Relaxed structures: P-6m2 TaN(10-10) on Cmcm YGe3(001)

5 cells of TaN(10-10) on 1 of YGe3(001), with [1-213] along [100]; the film is strained by +2.6% and −2.8% in the plane and +0.4% along its normal. The learned potential PET-MAD placed the film on the substrate, for up to three pairs of terminations. DFT then relaxed up to 6 Å on each side of the interface, with the rest of the substrate held and the rest of the film rigid, and the same atoms of each slab alone.

The interface (18 Ge, 25 N, 25 Ta and 6 Y atoms), relaxed in r2SCAN+rVV10:
74
Lattice="3.9983 0 0 1.9991 10.5226 0 0 0 35.84" pbc="T T F"
Ge 1.998 0.544 6.516
Y 2.003 8.862 6.694
Ge 4.006 6.667 6.791
Ge 4.002 4.26 6.941
Y 3.997 1.758 8.525
Ge 2.009 6.469 8.521
Ge 4.001 9.811 8.647
Ge 1.997 3.996 8.679
Ge 1.999 0.793 10.608
Y 2.002 8.763 10.595
Ge 4.005 4.051 10.653
Ge 3.998 6.522 10.751
Y 3.941 1.78 12.523
Ge 2.123 6.49 12.548
Ge 1.922 4.027 12.61
Ge 3.957 9.697 12.562
Ge 1.839 0.765 14.45
Ge 4.121 4.103 14.502
Ge 3.949 6.554 14.515
Y 2 8.734 14.591
Y 3.784 1.733 16.264
Ge 1.842 3.914 16.461
Ge 2.33 6.357 16.505
Ge 4.042 9.745 16.612
N 1.296 4.101 18.439
N 3.275 6.241 18.395
N 3.313 10.439 18.396
N 3.346 1.996 18.488
N 5.281 8.337 18.539
Ta 3.306 4.117 19.143
Ta 1.277 6.26 19.124
Ta 1.331 2.011 19.189
Ta 3.29 8.325 19.16
Ta 5.311 10.415 19.161
N 4.295 5.171 20.836
N 0.317 0.958 20.861
N 2.308 3.075 20.858
N 2.3 7.272 20.862
N 4.294 9.381 20.87
Ta 2.31 0.959 21.716
Ta 4.303 3.071 21.709
Ta 2.299 5.175 21.699
Ta 4.3 7.274 21.71
Ta 2.301 9.378 21.718
N 3.302 2.015 23.402
N 1.303 4.119 23.402
N 3.302 6.224 23.402
N 5.302 8.328 23.402
N 3.302 10.433 23.402
Ta 1.302 2.015 24.257
Ta 3.301 4.12 24.257
Ta 1.302 6.224 24.257
Ta 3.301 8.329 24.257
Ta 5.3 10.433 24.257
N 0.298 0.964 25.939
N 2.297 3.069 25.939
N 4.296 5.173 25.939
N 2.297 7.278 25.939
N 4.296 9.382 25.939
Ta 2.298 0.967 26.797
Ta 4.297 3.072 26.797
Ta 2.298 5.176 26.797
Ta 4.297 7.281 26.797
Ta 2.298 9.385 26.797
N 3.296 2.021 28.474
N 1.297 4.125 28.474
N 3.296 6.23 28.474
N 5.295 8.335 28.474
N 3.296 10.439 28.474
Ta 1.298 2.024 29.322
Ta 3.298 4.129 29.322
Ta 1.299 6.233 29.322
Ta 3.298 8.338 29.322
Ta 5.297 10.443 29.322

The slab of Cmcm YGe3(001) alone (18 Ge and 6 Y atoms), relaxed in r2SCAN+rVV10:
24
Lattice="3.9983 0 0 1.9991 10.5226 0 0 0 24" pbc="T T F"
Ge 1.998 0.544 6.942
Y 2.003 8.862 7.12
Ge 4.006 6.667 7.218
Ge 4.002 4.26 7.367
Ge 2.009 6.469 8.948
Y 3.997 1.758 8.952
Ge 1.997 3.996 9.105
Ge 4.001 9.811 9.073
Ge 1.999 0.793 11.034
Y 2.002 8.763 11.021
Ge 4.005 4.051 11.079
Ge 3.998 6.522 11.177
Ge 2.007 4.021 12.901
Y 3.996 1.768 12.969
Ge 1.999 6.466 12.953
Ge 3.999 9.709 12.987
Ge 2 0.762 14.915
Y 2.005 8.758 15.049
Ge 4.011 4.078 15.054
Ge 4.001 6.557 15.05
Ge 1.996 6.284 16.748
Ge 2.011 3.856 16.765
Y 4.004 1.631 16.917
Ge 4.009 9.975 17.014

The strained slab of P-6m2 TaN(10-10) alone (25 N and 25 Ta atoms), relaxed in r2SCAN+rVV10:
50
Lattice="3.9983 0 0 1.9991 10.5226 0 0 0 24" pbc="T T F"
N 3.285 2.015 6.594
N 1.286 4.12 6.594
N 3.285 6.224 6.594
N 5.284 8.329 6.594
N 3.285 10.434 6.594
Ta 1.286 2.016 7.199
Ta 3.285 4.12 7.199
Ta 1.286 6.225 7.2
Ta 3.285 8.329 7.199
Ta 5.284 10.434 7.199
N 0.286 0.963 8.956
N 2.285 3.067 8.956
N 4.284 5.172 8.956
N 2.285 7.276 8.956
N 4.284 9.381 8.956
Ta 2.285 0.963 9.801
Ta 4.284 3.067 9.801
Ta 2.285 5.172 9.801
Ta 4.284 7.277 9.801
Ta 2.285 9.381 9.801
N 3.285 2.016 11.497
N 1.286 4.12 11.497
N 3.285 6.225 11.497
N 5.284 8.329 11.497
N 3.285 10.434 11.497
Ta 1.284 2.016 12.352
Ta 3.283 4.121 12.352
Ta 1.284 6.225 12.352
Ta 3.283 8.33 12.352
Ta 5.282 10.434 12.352
N 0.28 0.966 14.033
N 2.28 3.07 14.033
N 4.279 5.175 14.033
N 2.28 7.279 14.033
N 4.279 9.384 14.033
Ta 2.28 0.969 14.891
Ta 4.279 3.073 14.891
Ta 2.28 5.178 14.891
Ta 4.28 7.282 14.891
Ta 2.28 9.387 14.891
N 3.278 2.022 16.569
N 1.279 4.127 16.569
N 3.278 6.231 16.569
N 5.277 8.336 16.569
N 3.278 10.44 16.569
Ta 1.281 2.026 17.417
Ta 3.28 4.13 17.417
Ta 1.281 6.235 17.417
Ta 3.28 8.339 17.417
Ta 5.279 10.444 17.417
